Relaxed structures: amorphous SiO2/HfO2 with an oxide layer of 75% Li and 25% Ag

Each slab has the added oxide between SiO2 below and HfO2 above. Learned potentials melted, quenched and relaxed it. DFT then relaxed only its middle, for up to 12 steps.

A slab (Ag2Hf24Li6O100Si24), relaxed in r2SCAN:
156
Lattice="10.5 0 0 0 10.5 0 0 0 28" pbc="T T F"
O 3.287 2.171 5.425
O 3.533 9.895 5.369
O 1.272 0.677 5.458
O 3.229 7.18 5.718
O 9.991 2.781 5.812
O 2.45 4.68 5.935
Si 2.821 0.724 5.972
O 5.011 3.895 6.112
O 9.232 0.253 6.161
Si 0.002 1.269 6.219
O 7.404 2.807 6.268
Si 3.462 3.5 6.332
Si 3.416 8.642 6.399
Si 2.376 6.126 6.63
Si 8.826 3.444 6.74
O 8.62 5.064 6.838
O 0.836 6.633 6.792
Si 6.089 3.212 7.116
O 1.993 8.897 7.195
O 4.726 8.61 7.333
O 7.237 9.408 7.286
O 6.768 6.92 7.532
Si 8.752 9.887 7.46
O 3.221 0.674 7.578
O 9.786 8.64 7.633
Si 0.744 7.982 7.722
O 0.48 1.343 7.778
O 5.498 1.942 7.938
O 3.233 3.182 7.931
Si 7.53 5.58 7.954
Si 6.188 8.374 7.95
O 3.021 6.167 8.145
O 6.457 4.384 8.167
O 9.069 2.975 8.282
Si 3.953 1.817 8.48
O 8.807 0.345 8.78
Si 9.789 1.639 8.839
O 1.08 7.543 9.249
O 8.303 5.737 9.397
O 5.997 8.591 9.524
Si 2.418 6.648 9.581
Li 5.201 4.348 9.927
O 3.953 1.8 10.062
O 5.498 6.044 10.207
O 3.498 7.689 10.23
O 10.259 1.924 10.322
O 2.028 5.361 10.451
Si 5.152 7.534 10.464
Ag 2.197 9.492 10.764
Si 8.586 5.651 11.002
O 10.015 4.907 11.28
O 1.853 0.91 11.618
O 8.766 7.119 11.637
Si 0.581 1.865 11.706
Si 1.09 4.909 11.725
Li 7.037 2.635 11.778
O 7.395 4.795 11.785
Li 6.018 10.19 11.819
O 1.388 3.289 11.932
O 5.485 8.266 11.888
O 9.263 9.563 12.029
O 7.425 0.94 12.099
Hf 3.607 1.993 12.147
O 5.206 3.472 12.106
O 0.906 8.05 12.053
Si 9.825 8.096 12.423
O 4.469 0.362 12.693
Si 8.727 0.376 12.779
Si 6.023 4.735 12.783
O 9.992 1.466 12.852
O 1.572 5.671 13.019
O 5.039 5.997 12.973
Si 5.074 7.581 13.327
O 3.609 8.13 13.72
O 2.839 1.851 13.982
Hf 1.577 7.481 14.002
O 9.971 7.742 13.999
O 6.601 4.437 14.251
O 6.218 7.958 14.377
O 8.452 10.363 14.359
Hf 3.583 0.048 14.554
O 8.204 2.269 15.107
O 1.997 9.385 15.172
Li 1.304 1.953 15.256
Si 8.824 0.89 15.609
O 1.164 6.321 15.551
Li 9.659 6.693 15.604
O 5.234 10.309 15.564
Hf 6.858 9.149 15.829
Hf 7.408 3.811 15.924
O 10.305 0.948 16.19
O 2.857 1.043 16.499
O 8.2 7.671 16.457
O 9.054 4.61 16.556
O 3.894 4.524 16.664
O 8.001 0.185 16.829
Hf 2.224 5.577 17.035
O 3.023 7.561 17.003
O 1.363 3.346 17.249
Hf 2.126 9.588 17.254
O 6.343 3.173 17.445
O 6.05 8.617 17.625
Si 2.278 2.047 17.702
O 0.42 9.05 17.906
O 6.003 6.077 18.236
Hf 9.777 0.314 18.291
Ag 5.707 0.814 18.338
O 1.305 0.903 18.348
Hf 4.899 4.245 18.303
Hf 9.953 4.2 18.315
Hf 7.702 7.406 18.295
O 0.794 5.675 18.381
Hf 4.466 7.563 18.376
O 9.167 2.274 18.735
O 3.485 2.529 18.709
O 3.437 9.29 18.828
O 8.673 5.747 18.914
O 3.475 5.784 18.878
O 8.527 9.224 18.936
Li 0.545 7.451 19.001
O 4.744 0.535 20.499
O 9.995 0.526 20.513
O 4.745 4.033 20.5
O 9.997 4.027 20.516
O 4.746 7.534 20.496
O 9.997 7.529 20.516
O 2.217 0.529 20.694
O 7.469 0.539 20.706
O 2.22 4.033 20.698
O 7.471 4.035 20.704
O 2.217 7.532 20.693
O 7.473 7.537 20.705
Hf 3.337 2.282 20.98
Hf 8.588 2.285 21
Hf 3.335 5.784 20.98
Hf 8.588 5.785 21
Hf 3.335 9.282 20.978
Hf 8.587 9.288 20.999
Hf 0.755 0.528 22.093
Hf 5.996 0.537 22.088
Hf 0.757 4.029 22.095
Hf 5.997 4.036 22.087
Hf 0.755 7.53 22.095
Hf 5.997 7.537 22.085
O 1.907 2.279 22.512
O 4.706 2.289 22.456
O 7.148 2.289 22.522
O 9.965 2.279 22.469
O 1.903 5.783 22.512
O 4.705 5.79 22.454
O 7.145 5.787 22.517
O 9.96 5.778 22.473
O 1.904 9.277 22.512
O 4.705 9.287 22.452
O 7.145 9.288 22.518
O 9.96 9.286 22.472

A slab (Ag2Hf24Li6O100Si24), relaxed in r2SCAN:
156
Lattice="10.5 0 0 0 10.5 0 0 0 28" pbc="T T F"
O 6.418 1.572 5.485
O 6.151 4.342 5.511
O 4.098 6.416 5.486
O 1.29 6.825 5.531
O 9.166 7.465 5.631
O 8.534 3.008 5.658
O 7.341 9.453 5.792
O 0.769 2.7 6.057
Si 6.956 3.012 6.055
O 10.021 4.987 6.12
Si 5.498 5.743 6.119
O 6.619 6.899 6.062
O 4.811 10.078 6.05
Si 6.309 0.128 6.245
Si 2.75 7.057 6.225
Si 10.364 6.546 6.261
Si 7.791 7.989 6.345
O 2.642 0.963 6.515
Si 9.867 3.431 6.466
O 2.774 8.665 6.456
Si 3.431 10.082 6.879
Si 2.055 2.389 7.013
O 3.116 3.634 7.034
O 5.06 5.32 7.625
O 2.64 6.227 7.619
O 6.863 2.955 7.688
O 6.517 0.387 7.83
O 10.346 6.828 7.872
O 9.66 3.035 8.04
Si 3.524 4.917 7.978
O 8.091 8.083 7.953
O 3.594 10.123 8.486
O 1.585 2.335 8.572
Si 6.589 1.735 8.715
Si 9.029 7.041 8.792
O 8.13 5.674 8.966
Si 0.211 2.775 9.245
O 5.204 1.821 9.516
O 3.346 4.453 9.507
O 7.73 1.721 9.871
O 5.844 4.587 10.013
Si 3.073 9.645 9.967
O 0.417 4.12 10.092
O 10.223 1.57 10.206
O 3.541 8.054 10.202
Si 7.265 5.257 10.265
O 9.141 7.811 10.262
Li 10.22 9.559 10.32
O 1.507 9.735 10.26
Si 4.418 4.365 10.714
O 3.809 0.222 11.007
O 8.103 4.124 10.995
O 1.653 6.202 11.002
Si 4.851 1.46 11.063
Si 8.843 1.622 11.061
O 7.139 6.488 11.283
Si 3.064 6.965 11.321
Si 0.906 4.84 11.447
O 4.363 2.968 11.561
O 4.122 5.697 11.627
Si 8.06 7.779 11.624
O 6.893 8.937 11.666
O 8.632 0.182 11.759
O 6.095 0.988 12.003
O 10.061 5.184 12.313
O 9.144 2.55 12.387
O 1.71 3.84 12.423
Ag 1.518 9.961 12.441
Si 8.777 4.148 12.464
Si 7.158 10.325 12.467
O 2.881 7.765 12.674
O 8.9 7.833 12.958
O 7.945 4.669 13.695
Li 4.506 5.492 13.651
Li 9.866 6.478 13.755
Si 1.973 3.863 14.066
O 7.335 10.257 14.065
O 2.697 5.29 14.329
O 2.779 2.481 14.375
Li 8.627 8.875 14.525
O 2.038 9.609 14.473
Hf 2.644 7.514 14.598
O 4.737 10.473 14.594
O 4.726 6.971 14.69
Ag 7.923 3.129 15.031
O 0.616 3.744 15.001
O 0.7 7.142 15.069
Hf 3.041 0.668 15.151
Hf 6.24 0.209 15.843
O 7.862 1.479 16.206
O 3.427 8.245 16.408
O 9.041 8.664 16.512
O 6.34 8.819 16.501
O 4.66 1.575 16.615
Hf 5.146 7.122 16.564
O 9.282 5.394 16.661
O 4.528 5.18 16.792
Hf 0.323 4.021 16.941
Hf 10.417 7.217 16.894
O 2.167 0.395 17.057
Li 5.411 3.478 17.119
Li 0.222 10.177 17.372
O 1.329 5.683 17.465
O 2.028 3.234 17.66
O 6.817 6.787 17.888
O 1.002 8.544 17.892
O 7.039 3.517 18.043
O 6.811 0.113 18.105
Hf 3.355 1.689 18.136
Hf 7.834 8.793 18.09
Hf 8.046 1.675 18.2
Hf 3.156 5.05 18.165
Hf 8.01 5.237 18.234
Hf 2.864 8.873 18.203
O 9.601 3.373 18.506
O 9.339 0.037 18.633
O 3.921 7.042 18.599
O 9.281 7.014 18.712
O 4.285 3.438 18.752
O 4.076 10.394 18.763
O 2.942 1.714 20.32
O 8.192 1.714 20.323
O 2.942 5.216 20.32
O 8.192 5.215 20.323
O 2.943 8.714 20.32
O 8.193 8.713 20.322
O 0.22 1.712 20.523
O 5.471 1.714 20.518
O 0.22 5.211 20.521
O 5.471 5.213 20.517
O 0.221 8.712 20.52
O 5.471 8.714 20.517
Hf 4.359 3.464 20.803
Hf 9.608 3.461 20.808
Hf 4.358 6.963 20.803
Hf 9.608 6.961 20.808
Hf 4.36 10.465 20.805
Hf 9.61 10.46 20.807
Hf 1.696 1.711 21.907
Hf 6.945 1.712 21.908
Hf 1.696 5.21 21.907
Hf 6.945 5.213 21.908
Hf 1.697 8.71 21.907
Hf 6.944 8.713 21.907
O 0.55 3.461 22.335
O 2.991 3.463 22.276
O 5.8 3.464 22.331
O 8.241 3.464 22.281
O 0.552 6.961 22.332
O 2.992 6.964 22.279
O 5.8 6.964 22.329
O 8.241 6.963 22.282
O 0.551 10.46 22.333
O 2.993 10.463 22.277
O 5.8 10.464 22.329
O 8.242 10.462 22.28

A slab (Ag2Hf24Li6O100Si24), relaxed in r2SCAN:
156
Lattice="10.5 0 0 0 10.5 0 0 0 28" pbc="T T F"
O 5.259 4.156 5.447
O 2.559 4.74 5.378
O 4.433 6.752 5.391
O 10.474 4.151 5.715
Si 4.066 5.213 5.825
O 2.59 8.597 5.824
O 5.955 1.586 5.932
O 5.133 9.379 5.887
O 7.864 3.404 6.125
O 10.284 9.016 6.102
Si 4.122 8.143 6.23
Si 6.244 3.152 6.312
Si 1.242 4.993 6.329
O 0.971 6.608 6.361
O 7.634 10.082 6.389
Si 6.064 0.06 6.546
Si 1.165 8.214 6.532
Si 9.262 3.897 6.789
Si 8.955 9.348 7.028
O 3.843 5.244 7.424
O 9.126 5.378 7.431
O 8.441 7.936 7.602
O 4.256 7.725 7.829
O 5.896 3.523 7.858
O 1.379 4.453 7.881
O 5.434 0.229 8.045
O 9.848 2.943 8.004
O 1.408 8.662 8.065
O 6.817 6.023 8.205
O 9.446 10.3 8.242
Si 8.358 6.497 8.281
Si 3.867 6.323 8.618
Si 6.134 4.733 8.919
Si 0.545 3.571 8.978
Si 6.166 0.123 9.518
O 2.67 6.835 9.549
O 7.502 1.134 9.63
O 4.868 5.473 9.631
Si 1.501 8.035 9.594
Si 8.612 10.398 9.648
O 1.632 2.717 9.74
O 7.278 9.33 9.711
O 8.527 6.453 9.9
O 7.298 4.202 9.974
O 10.161 4.397 10.061
O 0.337 7.328 10.359
O 1.793 9.441 10.43
Si 8.671 4.924 10.487
O 5.039 0.036 10.646
Li 6.895 7.752 10.72
O 9.657 10.212 10.863
O 3.674 2.135 11.23
Si 2.09 2.394 11.265
Li 0.753 5.858 11.367
Si 0.723 10.125 11.426
O 1.145 1.166 11.677
Si 4.589 0.997 11.97
O 8.843 5.014 12.057
O 1.787 3.634 12.269
O 6.169 7.889 12.413
O 5.962 1.334 12.625
Li 6.67 9.898 12.743
O 3.52 8.253 12.925
O 0.831 9.512 12.951
O 3.561 0.372 13.085
Li 7.221 6.425 13.166
O 8.764 2.517 13.375
Si 8.552 4.061 13.406
Si 4.91 7.562 13.38
O 7.017 4.543 13.607
O 4.779 5.985 13.7
Ag 9.719 0.528 13.902
Li 7.16 1.576 13.892
Si 2.081 3.787 13.892
O 1.823 5.413 14.039
Hf 2.507 9.552 14.043
O 3.611 3.431 14.295
O 7.668 10.137 14.253
O 9.501 4.895 14.428
O 8.144 7.208 14.614
O 1.103 2.82 14.73
Hf 5.385 4.297 14.682
O 5.284 8.181 14.911
Si 9.284 6.267 15.242
Si 1.778 6.483 15.249
O 2.667 7.852 15.293
O 0.257 7.014 15.363
O 6.394 2.738 15.594
Hf 7.232 8.834 15.598
O 1.963 0.223 16.073
O 5.467 5.437 16.342
Hf 0.51 1.942 16.436
O 6.255 0.148 16.538
O 9.323 0.66 16.513
Ag 4.04 1.886 16.459
O 2.517 5.802 16.524
Hf 4.354 7.226 16.662
O 9.011 5.906 16.76
Hf 7.601 1.832 16.926
O 9.355 3.09 16.915
O 8.624 8.625 17.022
O 6.044 8.094 17.358
O 1.526 3.129 17.546
Li 10.342 7.205 17.518
O 3.698 8.778 17.732
O 4.113 3.541 18.105
O 0.643 8.774 18.14
Hf 2.171 10.041 18.082
Hf 5.75 4.649 18.243
Hf 9.068 4.637 18.225
Hf 2.412 4.684 18.237
Hf 5.56 9.852 18.209
Hf 9.455 9.927 18.166
O 7.255 3.286 18.258
O 0.551 0.833 18.545
O 0.461 5.613 18.645
O 4.12 6.093 18.605
O 7.543 0.5 18.654
O 3.984 0.606 18.655
O 7.465 5.799 18.765
O 2.263 4.727 20.317
O 5.764 4.728 20.318
O 9.265 4.727 20.316
O 2.264 9.976 20.319
O 5.763 9.977 20.319
O 9.266 9.977 20.319
O 2.264 2.002 20.511
O 5.764 2.003 20.513
O 9.262 2.003 20.511
O 2.263 7.254 20.509
O 5.764 7.254 20.512
O 9.263 7.253 20.511
Hf 0.512 0.888 20.801
Hf 4.013 0.887 20.802
Hf 7.513 0.888 20.802
Hf 0.513 6.138 20.799
Hf 4.013 6.139 20.8
Hf 7.513 6.139 20.8
Hf 2.264 3.473 21.9
Hf 5.764 3.474 21.901
Hf 9.264 3.474 21.9
Hf 2.264 8.723 21.901
Hf 5.764 8.724 21.902
Hf 9.265 8.723 21.902
O 0.513 2.327 22.323
O 4.014 2.327 22.326
O 7.513 2.326 22.329
O 0.512 4.768 22.274
O 4.013 4.768 22.274
O 7.515 4.767 22.273
O 0.514 7.576 22.325
O 4.013 7.576 22.326
O 7.514 7.575 22.328
O 0.514 10.018 22.276
O 4.013 10.018 22.277
O 7.513 10.016 22.276

A slab (Ag2Hf24Li6O100Si24), relaxed in r2SCAN:
156
Lattice="10.5 0 0 0 10.5 0 0 0 28" pbc="T T F"
O 8.712 0.802 5.444
O 3.571 0.845 5.611
O 0.924 1.578 5.559
O 3.072 6.178 5.6
O 9.361 3.34 5.686
O 2.744 3.464 5.7
O 6.132 10.405 5.842
O 8.337 8.736 5.886
Si 9.87 1.815 6.024
O 0.664 5.128 6.007
Si 2.43 1.911 6.128
O 8.807 6.131 6.096
O 4.128 8.732 6.07
Si 2.249 4.91 6.248
Si 7.721 10.218 6.188
Si 9.651 4.77 6.43
Si 4.583 10.281 6.369
Si 3.612 7.319 6.656
Si 8.448 7.494 6.926
O 4.711 6.505 7.534
O 9.931 1.533 7.627
O 7.008 7.413 7.62
O 2.352 7.602 7.666
O 2.51 1.845 7.755
O 7.852 10.403 7.8
O 2.392 4.998 7.873
O 4.439 0.126 7.972
O 9.295 4.494 8.003
O 9.434 7.773 8.204
O 7.606 2.42 8.296
O 6.715 4.896 8.384
Si 6.062 6.389 8.395
Si 8.604 1.15 8.481
Si 2.115 6.365 8.705
Si 3.667 1.329 8.774
Si 7.96 3.932 8.755
O 4.771 2.489 9.15
O 0.653 6.499 9.344
Si 10.406 7.933 9.464
O 1.06 9.098 9.531
O 2.886 0.686 9.993
O 9.008 0.992 10.015
O 6.188 6.655 10.036
O 3.012 6.132 10.069
O 8.058 4.498 10.373
Si 1.918 10.009 10.618
Si 4.591 3.018 10.693
O 5.515 4.294 10.67
O 9.401 8.077 10.687
Si 6.696 5.306 10.946
Ag 4.54 8.013 10.903
O 3.12 3.628 11.044
O 0.778 0.402 11.34
Si 2.678 5.193 11.423
Si 9.729 0.899 11.49
Li 10.38 3.906 11.56
O 2.921 9.219 11.579
O 5.183 1.89 11.718
O 1.197 5.183 11.98
Si 9.314 8.553 12.239
O 9.862 2.274 12.284
O 8.974 10.165 12.26
O 6.445 5.655 12.516
O 3.756 5.841 12.516
O 0.368 8.315 12.789
O 8.339 7.574 12.971
Li 3.446 10.355 13.058
Si 5.762 2.368 13.205
O 7.287 2.871 13.261
Si 5.05 5.249 13.335
Li 0.112 6.067 13.327
O 4.806 3.666 13.445
Li 0.946 1.529 13.49
O 1.836 10.375 13.94
Si 0.914 9.111 14.11
O 5.369 1.252 14.302
Hf 8.671 3.13 14.742
O 9.898 4.766 14.783
O 5.042 5.795 14.838
Ag 7.501 7.293 14.809
O 9.931 9.523 14.83
O 10.285 1.715 14.95
Li 3.167 7.029 15.098
O 1.407 8.004 15.202
O 7.955 1.173 15.336
Si 9.418 0.458 15.451
O 6.948 3.634 15.952
Hf 5.92 1.296 16.261
Hf 5.574 4.938 16.697
O 9.295 6.887 16.699
O 4.014 7.23 16.72
O 6.913 9.966 16.681
O 4.562 3.118 16.778
O 9.347 3.285 16.83
Hf 10.457 5.016 16.779
O 6.617 6.884 16.755
O 4.438 10.377 16.774
Hf 0.19 8.377 16.968
O 9.712 10.447 16.993
O 1.608 4.036 17.168
Hf 5.552 8.583 17.265
Li 0.172 1.892 17.473
O 1.152 6.593 17.499
O 1.912 1.502 17.899
O 6.95 1.623 18.045
O 1.805 8.928 18.031
Hf 3.099 3.186 18.181
Hf 3.078 0.016 18.314
O 6.866 4.966 18.334
Hf 8.041 6.794 18.324
Hf 2.904 7.008 18.309
Hf 8.077 3.271 18.356
Hf 8.147 10.362 18.358
O 3.993 5.158 18.553
O 9.444 5.112 18.713
O 6.943 8.545 18.729
O 9.485 8.552 18.727
O 4.262 1.582 18.906
O 9.337 1.608 18.904
O 4.234 8.616 18.851
O 3.021 3.341 20.443
O 8.276 3.36 20.443
O 3.027 6.831 20.449
O 8.279 6.859 20.441
O 8.273 10.348 20.451
O 3.021 10.354 20.452
O 0.298 3.353 20.645
O 5.55 3.35 20.631
O 5.552 6.847 20.632
O 0.306 6.853 20.641
O 5.545 10.351 20.646
O 0.299 10.35 20.657
Hf 4.429 1.602 20.933
Hf 9.687 1.603 20.935
Hf 4.43 5.097 20.927
Hf 9.686 5.105 20.928
Hf 4.438 8.596 20.93
Hf 9.686 8.6 20.94
Hf 1.77 3.349 22.032
Hf 7.014 3.355 22.023
Hf 1.769 6.844 22.034
Hf 7.02 6.85 22.023
Hf 1.771 10.348 22.04
Hf 7.018 10.352 22.031
O 3.06 1.601 22.409
O 8.306 1.609 22.397
O 3.06 5.088 22.403
O 8.307 5.109 22.394
O 3.062 8.592 22.397
O 8.309 8.601 22.407
O 0.619 1.603 22.465
O 5.867 1.608 22.456
O 0.617 5.103 22.461
O 5.865 5.101 22.452
O 0.621 8.595 22.471
O 5.871 8.598 22.455

A slab (Ag2Hf24Li6O100Si24), relaxed in r2SCAN:
156
Lattice="10.5 0 0 0 10.5 0 0 0 28" pbc="T T F"
O 4.519 5.859 5.299
O 6.736 7.377 5.438
O 4.384 8.617 5.401
O 4.951 3.143 5.634
O 5.227 0.574 5.836
O 8.844 5.83 5.776
Si 5.155 7.275 5.822
O 8.979 3.137 5.975
O 2.621 10.382 6.088
O 0.638 4.596 6.233
Si 4.517 4.554 6.29
Si 4.161 9.939 6.307
Si 8.043 7.101 6.373
O 9.036 8.365 6.435
O 8.569 0.456 6.481
O 1.422 2.11 6.543
Si 9.541 4.578 6.492
Si 5.426 1.963 6.651
Si 8.461 1.982 6.997
O 3.075 4.313 6.983
Si 1.598 0.597 7.124
Si 1.624 3.633 7.097
O 6.899 2.22 7.216
Si 9.264 9.726 7.271
O 0.322 10.137 7.316
O 5.689 4.797 7.397
O 5.017 7.252 7.448
O 7.51 6.721 7.87
O 4.37 9.854 7.947
O 4.508 1.939 8.005
O 9.303 4.631 8.125
Si 6.006 6.187 8.169
O 9.339 2.092 8.378
O 2.257 0.732 8.602
O 1.1 3.578 8.65
O 8.564 9.489 8.739
Si 3.866 0.668 8.788
Si 10.008 3.449 9.01
O 6.52 0.678 9.348
O 5.582 6.075 9.729
Si 7.399 9.998 9.733
O 3.026 5.076 9.923
Li 7.949 6.937 9.993
O 3.468 7.801 10.213
O 6.729 8.489 10.202
Ag 1.715 9.41 10.254
O 4.064 0.603 10.399
Si 4.048 6.335 10.358
O 9.691 3.67 10.552
O 8.013 10.073 11.364
Si 2.674 4.757 11.505
O 0.747 0.533 11.703
O 9.13 6.076 11.66
Si 9.996 4.645 11.814
O 1.076 5.022 11.796
Si 6.853 8.956 11.779
Li 9.468 0.575 11.913
Si 4.394 0.29 11.956
O 3.898 5.815 11.966
O 2.998 3.37 12.199
Ag 2.413 7.702 12.248
O 5.552 9.706 12.298
O 3.062 10.078 12.549
O 7.269 7.687 12.668
O 4.652 1.594 12.891
Si 1.654 0.305 12.984
Si 8.711 6.983 13.005
O 9.361 3.874 13.067
O 9.717 8.212 13.181
Si 3.48 2.576 13.54
O 2.165 1.613 13.86
O 1.467 7.17 14.058
O 0.973 9.883 14.11
O 8.573 6.015 14.28
Si 0.426 8.347 14.325
Si 9.002 4.4 14.622
O 3.952 3.347 14.838
Li 5.838 3.073 15.162
O 7.638 3.792 15.226
O 10.447 4.282 15.323
Li 1.397 5.712 15.265
Li 1.89 1.311 15.75
O 10.32 8.319 15.773
Li 7.219 6.369 15.911
O 2.036 5.13 16.976
O 5.588 5.121 16.979
O 8.164 7.529 17.013
O 2.054 10.435 17.029
O 1.979 2.618 17.072
O 5.539 2.615 17.07
O 5.449 10.372 17.115
O 8.919 5.073 17.197
O 5.386 7.887 17.158
O 9.037 2.548 17.269
Hf 3.776 3.925 17.304
O 2.111 7.929 17.255
O 8.965 10.138 17.29
Hf 0.204 3.944 17.426
Hf 7.288 3.862 17.498
Hf 0.372 9.22 17.463
Hf 3.764 9.191 17.607
Hf 7.135 9.173 17.585
Hf 2.01 6.479 18.629
Hf 5.485 6.488 18.642
Hf 8.873 6.532 18.627
Hf 8.995 1.188 18.717
Hf 5.484 1.301 18.66
Hf 1.997 1.352 18.694
O 0.251 5.443 18.806
O 3.757 5.365 18.777
O 0.315 0.205 18.918
O 3.721 0.162 18.985
O 7.182 0.167 18.992
O 3.748 2.726 19.017
O 7.182 5.361 18.959
O 0.088 7.945 18.997
O 0.314 2.718 19.139
O 7.191 2.659 19.137
O 3.768 7.907 19.172
O 7.15 7.955 19.203
O 1.974 1.541 20.812
O 5.466 1.539 20.814
O 8.961 1.539 20.814
O 1.97 6.797 20.787
O 5.464 6.792 20.791
O 8.962 6.794 20.788
O 1.971 4.068 20.997
O 5.466 4.065 21.008
O 8.967 4.065 21.003
O 1.973 9.324 20.985
O 5.475 9.322 20.988
O 8.971 9.322 20.986
Hf 3.718 2.95 21.299
Hf 0.219 2.953 21.295
Hf 7.216 2.951 21.301
Hf 0.221 8.207 21.266
Hf 3.722 8.205 21.267
Hf 7.221 8.204 21.27
Hf 1.974 0.283 22.39
Hf 5.473 0.283 22.392
Hf 8.971 0.283 22.391
Hf 1.97 5.546 22.376
Hf 5.466 5.546 22.383
Hf 8.968 5.545 22.378
O 0.217 6.837 22.737
O 3.716 6.837 22.745
O 7.215 6.838 22.746
O 0.22 1.579 22.765
O 3.72 1.577 22.774
O 7.215 1.579 22.775
O 0.22 4.398 22.812
O 3.715 4.395 22.82
O 7.218 4.398 22.818
O 0.223 9.635 22.804
O 3.724 9.633 22.804
O 7.225 9.634 22.809

A slab (Ag2Hf24Li6O100Si24), relaxed in r2SCAN:
156
Lattice="10.5 0 0 0 10.5 0 0 0 28" pbc="T T F"
O 10.41 6.859 5.443
O 7.79 6.24 5.453
O 4.939 6.402 5.505
O 6.233 4.165 5.678
O 9.533 4.225 5.783
O 2.525 7.428 5.828
O 0.733 9.463 5.814
O 2.498 0.951 5.993
Si 6.339 5.727 6.008
Si 9.263 5.832 6.036
O 10.414 1.648 6.099
O 7.831 2.153 6.075
O 5.089 1.95 6.237
Si 0.988 7.881 6.163
Si 1.001 0.464 6.441
Si 6.422 2.822 6.546
Si 9.294 2.764 6.509
Si 3.802 6.824 6.62
Si 3.625 1.691 6.905
O 2.949 3.075 7.391
O 6.349 5.993 7.615
O 4.55 7.909 7.585
O 3.467 5.588 7.653
O 9.305 6.053 7.66
O 0.857 7.606 7.766
O 0.977 0.293 8.047
O 1.061 4.887 8.003
O 3.947 0.714 8.138
O 9.174 3.035 8.133
O 6.599 3.22 8.133
O 7.126 8.416 8.09
Si 2.572 4.368 8.266
Si 5.906 7.375 8.32
Si 0.24 6.236 8.396
O 9.079 9.995 8.778
O 6.504 0.295 8.883
Si 7.905 3.385 9.11
Si 7.565 9.588 9.109
Si 0.009 0.055 9.316
Si 4.945 0.446 9.392
O 8.076 4.829 9.742
O 5.598 7.089 9.84
O 2.788 4.492 9.916
O 10.299 6.254 9.975
O 4.506 9.544 10.153
O 0.102 1.429 10.279
O 5.149 1.829 10.285
O 7.851 2.245 10.276
O 0.827 9.708 10.467
O 7.547 9.107 10.659
Li 3.558 2.787 10.84
Si 9.01 5.618 10.812
O 3.249 7.183 10.827
Si 4.637 8.022 10.756
O 2.763 1.128 11.01
Si 1.284 0.631 11.238
Si 2.933 5.612 11.221
Si 6.519 2.027 11.253
Li 9.506 2.562 11.405
O 8.021 6.718 11.46
O 6.481 3.53 11.883
Si 7.229 8.071 11.874
O 9.415 4.573 11.972
O 4.187 4.991 11.988
O 5.579 8.036 12.087
O 6.561 0.794 12.209
O 1.633 5.614 12.164
Ag 4.186 0.383 12.703
O 0.924 0.814 12.779
Hf 5.533 4.41 13.31
O 9.278 2.16 13.352
O 7.748 8.411 13.351
Li 7.572 0.107 13.574
O 4.896 2.666 13.759
Si 1.393 6.06 13.759
O 0.367 7.349 13.812
Si 10.318 1.018 13.956
Hf 9.083 4.039 13.954
O 9.51 10.139 14.058
O 7.262 4.861 14.257
O 0.358 4.883 14.409
O 2.722 6.067 14.591
Hf 9.271 8.202 14.612
O 3.993 0.819 15.098
O 6.632 0.777 15.079
Si 5.343 1.766 15.071
O 0.498 1.559 15.277
Li 2.288 1.958 15.361
O 9.039 3.916 16.032
O 8.846 6.621 15.954
O 5.6 3.002 16.119
Li 3.605 5.489 16.176
O 2.063 3.879 16.389
O 5.559 5.937 16.356
O 2.198 8.792 16.375
O 8.764 9.153 16.379
O 5.46 8.82 16.513
Hf 0.305 4.768 16.607
Hf 7.334 5.2 16.609
Hf 3.702 10.032 16.731
Hf 7.024 10.287 16.938
Ag 0.174 0.224 17.057
O 2.443 1.061 17.303
O 5.225 0.671 17.579
O 0.373 6.486 17.627
O 7.625 1.418 17.802
O 3.527 6.474 17.875
Hf 5.357 7.367 17.903
Hf 1.999 7.737 18.026
Hf 9.015 7.805 17.952
Hf 5.857 2.498 18.082
Hf 2.22 2.803 18.069
O 7.357 6.582 18.08
Li 8.905 2.715 18.247
O 7.244 3.98 18.314
O 0.33 3.681 18.353
O 3.989 3.51 18.511
O 0.228 8.954 18.509
O 3.751 8.976 18.524
O 7.392 9.065 18.528
O 2.077 2.554 20.146
O 5.575 2.553 20.146
O 9.076 2.554 20.147
O 2.074 7.804 20.147
O 5.576 7.804 20.149
O 9.076 7.804 20.149
O 2.079 5.079 20.339
O 5.575 5.079 20.343
O 9.077 5.077 20.346
O 2.077 10.329 20.342
O 5.579 10.328 20.342
O 9.076 10.328 20.347
Hf 0.328 3.965 20.63
Hf 3.827 3.965 20.631
Hf 7.325 3.966 20.631
Hf 0.327 9.214 20.634
Hf 3.826 9.216 20.631
Hf 7.326 9.215 20.636
Hf 2.078 1.301 21.729
Hf 5.577 1.3 21.73
Hf 9.076 1.3 21.731
Hf 2.078 6.549 21.729
Hf 5.576 6.55 21.732
Hf 9.078 6.55 21.732
O 0.327 2.591 22.1
O 3.826 2.593 22.102
O 7.322 2.592 22.102
O 0.327 7.84 22.104
O 3.823 7.843 22.101
O 7.326 7.842 22.107
O 0.327 0.152 22.156
O 3.828 0.153 22.156
O 7.326 0.152 22.16
O 0.33 5.4 22.155
O 3.827 5.402 22.158
O 7.325 5.403 22.156
